Relaxed structures from a DFT study of a Si dangling bond (backed by two Si and one Ge, a model of the Pb1 centre) near the interface of SiO2 on Si0.75Ge0.25(001) strained to Si

They can include metastable forms and reference structures, such as a clean host or a free molecule. Learned potentials proposed many of the starting structures, and made any amorphous part.

A reaction's end (Ge20H6O69Si113), relaxed in r2SCAN:
208
Lattice="10.8886 0 0 0 10.8886 0 0.5327 0.1803 30.2467" pbc="T T T"
O 2.827 8.204 0.15
O 8.339 2.716 0.245
Si 4.417 4.121 0.629
Si 1.669 7.109 0.592
Si 3.947 9.327 0.626
Si 1.293 1.289 0.703
Si 9.155 9.11 0.743
Si 7.261 1.572 0.758
Si 9.453 3.786 0.835
Si 7.465 7.385 0.753
Si 2.827 5.422 1.839
Si 5.594 8.211 1.936
Si 2.837 0.049 1.964
Si 5.695 2.777 2.048
Si 8.333 5.533 1.963
Si 0.109 8.211 1.962
Si 8.304 10.857 2.09
Si 0.06 2.616 2.172
Si 4.226 1.412 3.319
Si 1.515 4.08 3.311
Si 4.217 6.783 3.251
Si 1.482 9.564 3.337
Si 7.012 4.16 3.391
Si 9.712 6.814 3.371
Si 6.864 9.559 3.402
Si 9.626 1.286 3.512
Si 2.884 8.181 4.645
Si 2.888 2.77 4.704
Ge 5.546 5.456 4.737
Si 8.309 8.197 4.705
Ge 5.52 0.031 4.783
Si 8.327 2.767 4.771
Ge 0.154 5.42 4.753
Ge 0.137 10.831 4.835
Ge 1.531 1.407 6.145
Si 4.204 4.089 6.149
Ge 1.55 6.845 6.121
Ge 6.957 6.849 6.139
Si 4.165 9.508 6.134
Ge 6.945 1.423 6.164
Si 9.678 4.068 6.174
Si 9.622 9.488 6.184
Si 5.563 2.767 7.539
Si 8.318 5.439 7.512
Si 2.884 5.459 7.533
Si 5.555 8.203 7.523
Si 11.019 8.164 7.521
Si 2.853 10.882 7.524
Si 8.307 10.903 7.535
Si 0.142 2.737 7.557
Si 4.199 1.389 8.857
Si 9.651 1.38 8.915
Si 1.533 4.084 8.891
Si 6.963 4.093 8.89
Si 4.217 6.839 8.908
Si 9.666 6.802 8.869
Si 1.487 9.523 8.884
Si 6.928 9.553 8.88
Si 8.311 8.185 10.197
Si 2.909 2.751 10.261
Si 8.309 2.758 10.287
Ge 5.587 5.443 10.286
Ge 11.021 5.422 10.264
Si 2.861 8.211 10.274
Ge 5.53 10.918 10.261
Ge 11.004 10.866 10.297
Si 9.598 9.479 11.648
Ge 1.558 1.382 11.661
Ge 6.889 1.427 11.694
Si 4.242 4.071 11.7
Si 9.67 4.08 11.689
Ge 1.525 6.81 11.679
Ge 6.987 6.864 11.668
Si 4.174 9.579 11.685
Si 11.063 2.728 13.019
Si 10.946 8.124 13.02
Si 5.559 8.237 12.997
Si 8.209 10.831 12.977
Si 2.92 5.43 13.058
Si 8.361 5.486 13.057
Si 2.872 10.92 13.139
Si 5.565 2.788 13.185
Si 9.621 1.288 14.202
Si 1.424 9.461 14.33
Si 1.55 4.07 14.394
Si 4.277 6.874 14.367
Si 6.893 9.514 14.437
Si 7.03 4.185 14.466
Si 9.679 6.798 14.51
Si 4.174 1.443 14.591
Si 8.688 2.916 15.58
Si 10.897 10.798 15.594
Si 2.768 8.11 15.676
Ge 11.041 5.327 15.839
Ge 5.785 5.73 15.844
Si 8.287 8.206 15.814
Ge 5.482 10.818 15.905
Si 2.971 2.986 15.961
H 7.552 1.925 16.202
O 0.993 1.011 16.286
Si 4.204 4.591 17.073
Si 1.779 6.53 17.108
Si 3.88 9.53 17.12
Si 9.44 9.749 17.095
Si 7.096 0.938 17.342
Si 9.916 3.788 17.316
Si 0.682 2.129 17.446
O 2.219 2.716 17.445
Ge 6.951 7.165 17.513
O 3.043 5.62 17.636
O 8.365 10.888 17.673
H 2.958 10.484 17.8
O 5.018 3.954 18.336
O 1.103 7.2 18.432
O 10.013 8.973 18.419
O 6.789 1.989 18.517
Si 5.332 8.542 18.617
O 11.18 1.211 18.743
Si 6.296 3.413 19.148
O 7.523 4.465 19.218
O 9.593 6.445 19.244
Si 10.648 7.681 19.182
Si 8.024 6.013 19.401
O 5.898 9.88 19.433
O 4.788 7.515 19.781
Si 10.9 1.261 20.326
O 5.789 3.127 20.635
O 9.31 1.188 20.702
O 11.079 8.17 20.662
O 0.634 2.638 20.872
O 4.631 0.794 21.032
O 7.733 6.345 20.981
Si 5.626 10.417 20.952
O 0.695 10.817 20.972
O 3.214 2.958 21.286
Si 4.57 7.666 21.385
Si 4.677 2.346 21.499
O 7.036 10.894 21.548
O 1.576 4.993 21.613
Si 10.945 9.472 21.613
O 3.039 7.281 21.722
Si 8.589 0.265 21.832
Si 1.73 3.371 21.791
O 4.939 9.2 21.777
O 9.358 9.728 21.862
O 5.514 6.674 22.23
Si 7.016 6.113 22.419
Si 2.317 6.089 22.544
O 6.989 4.55 22.869
O 5.196 2.526 23.024
O 0.793 9.197 23.016
O 8.719 0.985 23.264
O 1.425 2.875 23.296
O 3.453 5.253 23.341
O 7.708 6.968 23.608
O 1.328 6.713 23.651
Si 6.2 3.508 23.841
H 1.894 3.267 24.04
Si 0.663 8.086 24.18
O 10.015 7.779 24.484
Si 8.09 1.219 24.726
O 7.201 2.572 24.695
O 5.337 4.387 24.893
Si 3.912 5.136 24.876
Si 8.588 7.23 24.939
O 7.195 10.806 25.143
O 2.746 4.221 25.543
O 4.035 6.594 25.548
O 1.366 8.624 25.514
O 9.329 1.448 25.74
O 8.744 5.823 25.743
O 7.954 8.368 25.913
O 5.438 8.844 25.944
Si 6.886 9.565 26.15
H 2.828 10.613 26.078
O 0.762 2.702 26.389
Si 4.541 7.676 26.645
Si 2.147 9.452 26.66
Si 2.039 3.58 26.846
Si 10.158 2.247 26.867
O 9.359 3.621 27.215
Si 8.978 5.201 27.22
O 3.252 8.419 27.288
O 3.123 2.63 27.571
O 5.295 4.167 27.646
O 6.932 10.195 27.648
O 1.638 4.797 27.821
O 5.401 6.847 27.751
O 1.094 9.976 27.775
O 10.189 6.043 27.923
O 5.38 1.462 27.963
O 10.348 1.204 28.1
O 7.608 5.38 28.051
Si 4.576 2.834 28.245
Si 6.025 5.462 28.322
Si 6.162 0.25 28.715
Si 0.587 5.55 28.785
Si 11.025 10.785 28.796
O 9.92 9.762 29.41
O 1.387 6.758 29.504
O 5.109 10.215 29.532
H 7.717 7.333 29.564
O 7.23 0.953 29.696
O 4.429 3.13 29.833
O 10.925 4.477 29.851
O 5.77 5.382 29.928
H 2.35 2.419 29.965
O 0.966 0.359 30.1

A reaction's end (Ge20H6O69Si113), relaxed in r2SCAN:
208
Lattice="10.8886 0 0 0 10.8886 0 0.5327 0.1803 30.2467" pbc="T T T"
O 2.818 8.198 0.148
O 8.33 2.71 0.243
Si 4.405 4.117 0.628
Si 1.661 7.102 0.59
Si 3.94 9.319 0.624
Si 1.285 1.278 0.706
Si 7.455 7.376 0.749
Si 9.144 9.102 0.737
Si 7.252 1.567 0.754
Si 9.446 3.779 0.831
Si 2.815 5.415 1.839
Si 5.584 8.201 1.934
Si 2.83 0.038 1.964
Si 5.684 2.77 2.045
Si 8.322 5.523 1.958
Si 0.097 8.203 1.958
Si 8.292 10.848 2.085
Si 0.051 2.607 2.171
Si 4.218 1.402 3.317
Si 1.506 4.068 3.309
Si 4.208 6.773 3.251
Si 1.473 9.551 3.336
Si 7.003 4.148 3.389
Si 9.703 6.803 3.366
Si 6.855 9.547 3.399
Si 9.616 1.274 3.509
Si 2.874 8.168 4.644
Si 2.879 2.758 4.702
Ge 0.141 5.405 4.748
Ge 5.536 5.443 4.735
Si 8.3 8.183 4.701
Si 8.315 2.751 4.769
Ge 0.126 10.817 4.832
Ge 5.511 10.907 4.778
Ge 1.522 1.392 6.142
Si 4.194 4.073 6.148
Ge 1.537 6.826 6.115
Ge 6.949 6.835 6.136
Si 4.159 9.496 6.131
Ge 6.934 1.403 6.164
Si 9.667 4.052 6.169
Si 9.614 9.471 6.182
Si 5.551 2.748 7.538
Si 2.867 5.441 7.529
Si 8.308 5.421 7.509
Si 11.008 8.143 7.518
Si 5.548 8.189 7.519
Si 2.848 10.869 7.521
Si 8.294 10.879 7.535
Si 11.017 2.719 7.553
Si 4.19 1.373 8.863
Si 9.637 1.359 8.91
Si 1.518 4.062 8.888
Si 6.954 4.073 8.885
Si 4.2 6.827 8.895
Si 9.656 6.781 8.869
Si 1.482 9.504 8.871
Si 6.921 9.529 8.889
Si 8.302 8.151 10.209
Si 2.887 2.73 10.264
Si 8.295 2.733 10.286
Ge 5.564 5.426 10.263
Ge 11.006 5.398 10.265
Si 2.856 8.202 10.269
Ge 10.994 10.836 10.278
Ge 5.525 10.901 10.266
Si 9.6 9.456 11.642
Ge 1.537 1.342 11.654
Ge 6.882 1.407 11.706
Si 4.225 4.064 11.686
Si 9.656 4.051 11.69
Ge 1.516 6.797 11.662
Ge 6.955 6.824 11.664
Si 4.169 9.564 11.692
Si 11.039 2.678 13.014
Si 2.921 5.444 13.048
Si 10.949 8.099 13.018
Si 5.565 8.229 13.001
Si 8.227 10.809 12.973
Si 8.294 5.412 13.053
Si 2.863 10.905 13.146
Si 5.526 2.779 13.172
Si 9.593 1.279 14.235
Si 1.584 4.023 14.343
Si 1.419 9.441 14.344
Si 9.594 6.791 14.448
Si 4.295 6.861 14.382
Si 6.895 9.521 14.431
Si 6.996 4.099 14.507
Si 4.162 1.439 14.592
Ge 10.747 5.034 15.584
Si 10.903 10.789 15.597
Si 8.442 2.669 15.719
Si 2.877 8.204 15.695
Si 8.284 8.21 15.822
Ge 5.804 5.714 15.851
Ge 5.613 10.948 15.891
Si 2.97 3.003 15.99
O 1.008 1.001 16.291
H 0.926 5.981 16.529
Si 7.338 1.177 17.145
Si 4.247 4.588 17.11
Si 4.015 9.653 17.101
Si 9.447 9.758 17.101
Si 9.84 3.724 17.293
Si 2.032 6.741 17.29
Si 0.657 2.116 17.442
O 2.172 2.759 17.449
Ge 6.971 7.157 17.529
O 8.376 10.888 17.647
O 3.134 5.652 17.74
H 3.052 10.563 17.784
O 5.061 3.952 18.363
O 10.034 8.973 18.423
O 6.848 2.004 18.465
O 1.183 7.277 18.545
Si 5.377 8.578 18.623
O 11.172 1.208 18.75
Si 6.356 3.386 19.145
O 9.644 6.441 19.237
Si 10.661 7.709 19.226
O 7.561 4.468 19.252
Si 8.068 6.011 19.415
O 5.956 9.867 19.482
O 4.743 7.557 19.751
Si 10.904 1.27 20.336
O 5.848 3.067 20.627
O 9.317 1.212 20.722
O 11.041 8.186 20.718
O 0.661 2.643 20.861
O 7.792 6.36 20.996
Si 5.644 10.416 20.983
O 0.694 10.827 20.99
O 4.623 0.775 21.055
O 3.252 2.981 21.243
Si 4.568 7.672 21.364
Si 4.7 2.337 21.487
O 1.593 4.997 21.601
O 7.033 10.928 21.601
O 3.039 7.293 21.718
Si 10.935 9.499 21.657
Si 1.769 3.375 21.769
O 4.964 9.186 21.801
Si 8.589 0.302 21.859
O 9.353 9.765 21.907
O 5.517 6.64 22.156
Si 7.02 6.111 22.406
Si 2.319 6.098 22.537
O 6.997 4.549 22.862
O 5.19 2.542 23.02
O 0.792 9.22 23.055
O 8.73 1.033 23.285
O 1.485 2.865 23.274
O 3.455 5.269 23.34
O 1.32 6.718 23.637
O 7.657 6.974 23.622
Si 6.196 3.519 23.839
H 1.95 3.26 24.018
Si 0.645 8.077 24.187
O 9.99 7.761 24.445
Si 8.078 1.235 24.741
O 7.184 2.585 24.711
O 5.337 4.407 24.887
Si 3.907 5.145 24.876
Si 8.566 7.232 24.934
O 7.185 10.813 25.136
O 2.744 4.219 25.536
O 4.02 6.601 25.554
O 1.318 8.576 25.551
O 8.73 5.83 25.746
O 9.304 1.449 25.771
O 7.955 8.38 25.911
O 5.435 8.843 25.94
H 2.782 10.59 26.028
Si 6.879 9.571 26.144
O 0.749 2.703 26.382
Si 4.533 7.683 26.646
Si 2.122 9.441 26.656
Si 2.026 3.583 26.836
Si 10.15 2.254 26.88
O 9.355 3.631 27.225
Si 8.964 5.208 27.223
O 3.247 8.433 27.288
O 3.106 2.635 27.569
O 5.279 4.168 27.645
O 6.921 10.202 27.643
O 1.617 4.803 27.803
O 5.388 6.85 27.753
O 1.089 9.986 27.779
O 10.171 6.052 27.932
O 5.36 1.461 27.963
O 10.351 1.216 28.117
O 7.592 5.381 28.052
Si 4.559 2.835 28.243
Si 6.009 5.463 28.322
Si 6.149 0.25 28.712
Si 0.575 5.551 28.781
Si 11.017 10.786 28.802
O 9.908 9.76 29.405
O 1.381 6.753 29.501
O 5.103 10.21 29.532
H 7.702 7.326 29.561
O 7.218 0.955 29.69
O 4.413 3.13 29.832
O 10.92 4.473 29.848
O 5.756 5.38 29.928
H 2.34 2.401 29.961
O 0.953 0.344 30.115

A reaction's end (Ge20H6O69Si113), relaxed in r2SCAN:
208
Lattice="10.8886 0 0 0 10.8886 0 0.5327 0.1803 30.2467" pbc="T T T"
O 2.82 8.202 0.149
O 8.332 2.715 0.244
Si 4.408 4.119 0.63
Si 1.662 7.107 0.589
Si 3.941 9.324 0.624
Si 1.286 1.286 0.705
Si 9.148 9.108 0.741
Si 7.254 1.571 0.755
Si 9.447 3.785 0.832
Si 7.458 7.383 0.753
Si 2.818 5.42 1.839
Si 5.586 8.209 1.935
Si 2.832 0.046 1.964
Si 5.688 2.775 2.047
Si 8.327 5.53 1.962
Si 0.101 8.209 1.961
Si 8.296 10.855 2.087
Si 0.053 2.614 2.172
Si 4.22 1.41 3.319
Si 1.507 4.078 3.311
Si 4.208 6.782 3.251
Si 1.475 9.561 3.337
Si 7.004 4.157 3.39
Si 9.706 6.812 3.37
Si 6.857 9.557 3.401
Si 9.618 1.284 3.511
Si 2.876 8.179 4.646
Si 2.881 2.768 4.703
Ge 5.538 5.455 4.736
Si 8.303 8.194 4.704
Ge 5.514 0.029 4.782
Si 8.317 2.763 4.771
Ge 0.147 5.417 4.753
Ge 0.129 10.828 4.834
Ge 1.523 1.404 6.144
Si 4.196 4.087 6.148
Ge 1.542 6.842 6.123
Ge 6.949 6.848 6.138
Si 4.159 9.507 6.132
Ge 6.938 1.416 6.168
Si 9.667 4.066 6.17
Si 9.616 9.484 6.185
Si 5.555 2.765 7.538
Si 8.311 5.438 7.511
Si 2.876 5.455 7.534
Si 5.549 8.203 7.522
Si 11.011 8.162 7.525
Si 2.848 10.88 7.523
Si 8.299 10.893 7.541
Si 11.017 2.733 7.552
Si 4.19 1.391 8.857
Si 9.646 1.373 8.914
Si 1.513 4.083 8.885
Si 6.958 4.09 8.886
Si 4.211 6.84 8.906
Si 9.655 6.802 8.873
Si 1.485 9.521 8.884
Si 6.919 9.544 8.891
Si 8.304 8.176 10.216
Si 2.88 2.745 10.251
Si 8.302 2.752 10.283
Ge 5.586 5.445 10.279
Ge 11.009 5.423 10.267
Si 2.857 8.209 10.275
Ge 5.521 10.92 10.262
Ge 11.003 10.862 10.296
Ge 1.55 1.375 11.671
Ge 6.892 1.421 11.694
Si 4.206 4.089 11.667
Si 9.671 4.059 11.687
Ge 1.513 6.813 11.679
Ge 6.979 6.845 11.694
Si 9.601 9.479 11.652
Si 4.173 9.576 11.686
Si 11.066 2.732 13.03
Si 10.941 8.118 13.031
Si 5.564 8.25 13.007
Si 8.215 10.826 12.985
Si 5.489 2.767 13.132
Si 2.909 5.441 13.061
Si 8.39 5.464 13.079
Si 2.865 10.91 13.144
Si 9.624 1.299 14.203
Si 1.411 9.462 14.344
Si 1.566 4.063 14.403
Si 6.801 4.327 14.35
Si 4.227 6.931 14.365
Si 6.903 9.524 14.445
Si 9.693 6.783 14.536
Si 4.179 1.419 14.59
H 7.482 3.385 15.448
Si 10.891 10.798 15.61
Si 2.782 8.181 15.727
Ge 11.087 5.331 15.849
Si 8.302 8.203 15.816
Ge 5.718 5.819 15.861
Ge 5.62 10.934 15.912
Si 8.772 2.508 15.972
Si 2.991 2.97 15.961
O 1.022 0.984 16.3
Si 4.205 4.586 17.078
Si 1.809 6.549 17.125
Si 3.98 9.629 17.094
Si 9.444 9.733 17.125
Si 7.357 1.108 17.222
O 2.249 2.692 17.449
Si 10.011 3.824 17.383
Si 0.715 2.099 17.468
Ge 6.967 7.185 17.527
O 3.048 5.607 17.649
H 3.059 10.571 17.794
O 8.337 10.788 17.751
O 5.053 3.972 18.322
O 10.066 8.946 18.417
O 6.812 1.992 18.478
O 1.13 7.166 18.471
Si 5.349 8.574 18.622
O 11.194 1.179 18.755
Si 6.325 3.395 19.128
O 7.546 4.46 19.212
O 9.603 6.431 19.24
Si 10.671 7.657 19.2
Si 8.034 6.005 19.407
O 5.928 9.866 19.474
O 4.754 7.538 19.758
Si 10.905 1.239 20.339
O 5.808 3.105 20.613
O 9.314 1.171 20.71
O 11.076 8.144 20.687
O 0.644 2.613 20.881
O 4.63 0.783 21.043
O 7.747 6.345 20.984
Si 5.631 10.41 20.978
O 0.695 10.794 20.985
O 3.229 2.965 21.253
Si 4.555 7.665 21.368
Si 4.687 2.342 21.481
O 1.573 4.976 21.621
Si 10.94 9.453 21.628
O 7.03 10.894 21.598
O 3.029 7.271 21.716
Si 8.591 0.252 21.844
Si 1.748 3.355 21.785
O 4.931 9.189 21.793
O 9.353 9.711 21.868
O 5.505 6.656 22.189
Si 7.006 6.11 22.41
Si 2.315 6.078 22.544
O 6.988 4.548 22.861
O 5.19 2.536 23.011
O 0.785 9.185 23.035
O 8.747 0.973 23.276
O 1.472 2.844 23.292
O 3.458 5.25 23.34
O 7.672 6.968 23.614
O 1.329 6.699 23.656
Si 6.199 3.506 23.831
H 1.939 3.246 24.032
Si 0.65 8.063 24.187
O 9.999 7.746 24.466
Si 8.092 1.213 24.725
O 7.202 2.565 24.678
O 5.341 4.382 24.891
Si 3.915 5.13 24.874
Si 8.568 7.221 24.936
O 7.19 10.804 25.14
O 2.748 4.213 25.541
O 1.33 8.591 25.537
O 4.035 6.587 25.55
O 8.721 5.817 25.746
O 9.316 1.443 25.756
O 7.953 8.368 25.912
O 5.435 8.839 25.942
H 2.801 10.59 26.047
Si 6.882 9.563 26.146
O 0.754 2.702 26.387
Si 4.537 7.673 26.643
Si 2.131 9.437 26.657
Si 2.031 3.58 26.842
Si 10.153 2.246 26.872
O 9.353 3.62 27.222
Si 8.966 5.198 27.222
O 3.247 8.417 27.284
O 3.111 2.63 27.576
O 5.283 4.167 27.649
O 6.924 10.196 27.645
O 1.627 4.801 27.811
O 5.396 6.848 27.753
O 1.095 9.976 27.781
O 10.177 6.044 27.923
O 5.369 1.461 27.964
O 10.35 1.206 28.107
O 7.599 5.374 28.06
Si 4.565 2.833 28.246
Si 6.015 5.461 28.324
Si 6.154 0.249 28.712
Si 0.578 5.55 28.78
Si 11.022 10.783 28.799
O 9.914 9.76 29.409
O 1.379 6.756 29.502
O 5.104 10.213 29.532
H 7.708 7.33 29.565
O 7.223 0.953 29.693
O 4.421 3.128 29.836
O 10.921 4.475 29.848
O 5.759 5.382 29.931
H 2.342 2.413 29.965
O 0.959 0.352 30.109

A reaction's end (Ge20H6O69Si113), relaxed in r2SCAN:
208
Lattice="10.8886 0 0 0 10.8886 0 0.5327 0.1803 30.2467" pbc="T T T"
O 2.819 8.2 0.15
O 8.331 2.713 0.245
Si 4.408 4.118 0.632
Si 1.661 7.105 0.592
Si 3.94 9.322 0.626
Si 1.286 1.286 0.709
Si 9.147 9.108 0.743
Si 7.253 1.569 0.758
Si 9.446 3.783 0.832
Si 7.457 7.382 0.755
Si 2.817 5.418 1.842
Si 5.585 8.207 1.938
Si 2.831 0.044 1.967
Si 5.687 2.774 2.049
Si 8.325 5.528 1.963
Si 0.1 8.207 1.963
Si 8.294 10.854 2.091
Si 0.05 2.612 2.175
Si 4.218 1.408 3.321
Si 1.504 4.075 3.315
Si 4.207 6.779 3.255
Si 1.474 9.558 3.34
Si 7.003 4.155 3.393
Si 9.704 6.81 3.372
Si 6.855 9.555 3.404
Si 9.615 1.281 3.516
Si 2.874 8.176 4.65
Si 2.879 2.765 4.707
Ge 5.537 5.451 4.739
Si 8.3 8.191 4.706
Si 8.314 2.76 4.777
Ge 0.143 5.415 4.756
Ge 0.127 10.825 4.837
Ge 5.511 10.915 4.785
Ge 1.522 1.4 6.147
Ge 1.539 6.838 6.126
Ge 6.947 6.844 6.142
Si 4.157 9.504 6.137
Ge 6.933 1.414 6.173
Si 4.194 4.083 6.153
Si 9.665 4.063 6.176
Si 9.613 9.481 6.187
Si 5.55 2.761 7.547
Si 8.306 5.434 7.518
Si 2.872 5.451 7.538
Si 5.546 8.198 7.525
Si 11.007 8.157 7.529
Si 2.846 10.877 7.529
Si 8.295 10.89 7.543
Si 11.018 2.729 7.555
Si 4.187 1.384 8.869
Si 9.64 1.373 8.915
Si 1.516 4.073 8.892
Si 6.951 4.087 8.898
Si 4.207 6.834 8.908
Si 9.654 6.794 8.879
Si 1.48 9.518 8.886
Si 6.918 9.539 8.892
Si 8.297 8.165 10.218
Si 2.884 2.742 10.269
Si 8.302 2.749 10.291
Ge 5.574 5.442 10.29
Ge 11.005 5.406 10.271
Si 2.852 8.203 10.274
Ge 5.526 10.913 10.269
Ge 10.997 10.863 10.295
Si 9.597 9.475 11.645
Ge 1.534 1.375 11.679
Ge 6.892 1.419 11.702
Si 4.22 4.071 11.694
Si 9.657 4.066 11.705
Ge 1.515 6.795 11.673
Ge 6.978 6.835 11.696
Si 4.166 9.57 11.683
Si 11.04 2.722 13.05
Si 10.937 8.106 13.008
Si 5.558 8.239 12.998
Si 8.225 10.826 12.986
Si 2.912 5.435 13.07
Si 8.336 5.435 13.097
Si 2.859 10.908 13.135
Si 5.537 2.785 13.163
Si 9.607 1.291 14.252
Si 1.42 9.434 14.316
Si 1.556 4.06 14.411
Si 4.27 6.889 14.374
Si 6.881 9.531 14.43
Si 6.978 4.138 14.505
Si 9.648 6.803 14.501
Si 4.185 1.422 14.562
Si 10.897 10.754 15.588
Si 8.375 2.654 15.703
Si 2.806 8.162 15.702
Ge 11.092 5.414 15.821
Ge 5.771 5.743 15.846
Si 8.273 8.222 15.807
Si 3.026 2.976 15.949
Ge 5.58 10.921 15.907
O 1.073 0.894 16.296
Si 10.077 3.619 16.985
Si 4.209 4.605 17.086
Si 1.816 6.578 17.125
Si 3.956 9.617 17.096
Si 9.42 9.759 17.099
Si 7.3 1.165 17.155
Si 0.811 2.007 17.446
O 2.318 2.625 17.45
Ge 6.938 7.186 17.504
O 3.029 5.609 17.653
O 8.371 10.909 17.654
H 3.025 10.544 17.799
H 9.648 3.986 18.346
O 5.018 3.984 18.356
O 1.109 7.222 18.443
O 9.996 8.974 18.423
O 6.804 2.016 18.457
Si 5.339 8.573 18.614
O 11.202 1.207 18.762
Si 6.322 3.414 19.114
O 7.549 4.483 19.152
O 9.594 6.424 19.192
Si 10.635 7.68 19.174
Si 8.012 6.036 19.382
O 5.938 9.864 19.459
O 4.756 7.542 19.762
Si 10.922 1.246 20.351
O 5.85 3.125 20.616
O 9.332 1.19 20.717
O 11.043 8.145 20.668
O 0.673 2.618 20.882
O 4.648 0.804 21.016
O 7.749 6.342 20.97
Si 5.64 10.422 20.957
O 0.703 10.788 20.974
O 3.26 2.989 21.238
Si 4.564 7.681 21.37
Si 4.716 2.36 21.469
O 1.588 4.984 21.622
Si 10.935 9.45 21.618
O 7.039 10.909 21.578
O 3.038 7.284 21.724
Si 8.595 0.268 21.843
Si 1.78 3.364 21.784
O 4.935 9.21 21.781
O 9.354 9.726 21.87
O 5.519 6.68 22.195
Si 7.018 6.122 22.406
Si 2.328 6.087 22.548
O 6.996 4.562 22.865
O 5.209 2.542 23.003
O 0.789 9.175 23.017
O 8.742 0.987 23.275
O 1.512 2.84 23.286
O 3.471 5.258 23.341
O 7.701 6.98 23.6
O 1.336 6.7 23.659
Si 6.209 3.516 23.833
H 1.966 3.249 24.031
Si 0.662 8.07 24.185
O 10.015 7.756 24.484
Si 8.092 1.22 24.727
O 7.208 2.576 24.684
O 5.345 4.386 24.893
Si 3.919 5.133 24.879
Si 8.579 7.229 24.936
O 7.188 10.81 25.138
O 2.751 4.212 25.538
O 1.358 8.614 25.519
O 4.035 6.589 25.556
O 8.722 5.823 25.744
O 9.32 1.443 25.754
O 7.954 8.375 25.905
O 5.436 8.841 25.941
Si 6.881 9.568 26.145
H 2.819 10.608 26.071
O 0.756 2.703 26.383
Si 4.539 7.676 26.648
Si 2.141 9.449 26.661
Si 2.033 3.58 26.841
Si 10.155 2.248 26.872
O 9.355 3.622 27.215
Si 8.967 5.201 27.22
O 3.25 8.42 27.288
O 3.111 2.631 27.576
O 5.282 4.168 27.649
O 6.924 10.198 27.644
O 1.626 4.803 27.807
O 5.399 6.849 27.755
O 1.089 9.975 27.776
O 10.178 6.044 27.922
O 5.369 1.461 27.964
O 10.351 1.208 28.106
O 7.599 5.373 28.057
Si 4.565 2.834 28.247
Si 6.017 5.46 28.326
Si 6.153 0.248 28.714
Si 0.578 5.549 28.781
Si 11.023 10.784 28.799
O 9.915 9.763 29.411
O 1.379 6.753 29.504
O 5.104 10.21 29.532
H 7.707 7.331 29.566
O 7.222 0.952 29.695
O 4.423 3.127 29.836
O 10.918 4.471 29.845
O 5.76 5.38 29.932
H 2.344 2.42 29.976
O 0.965 0.354 30.104
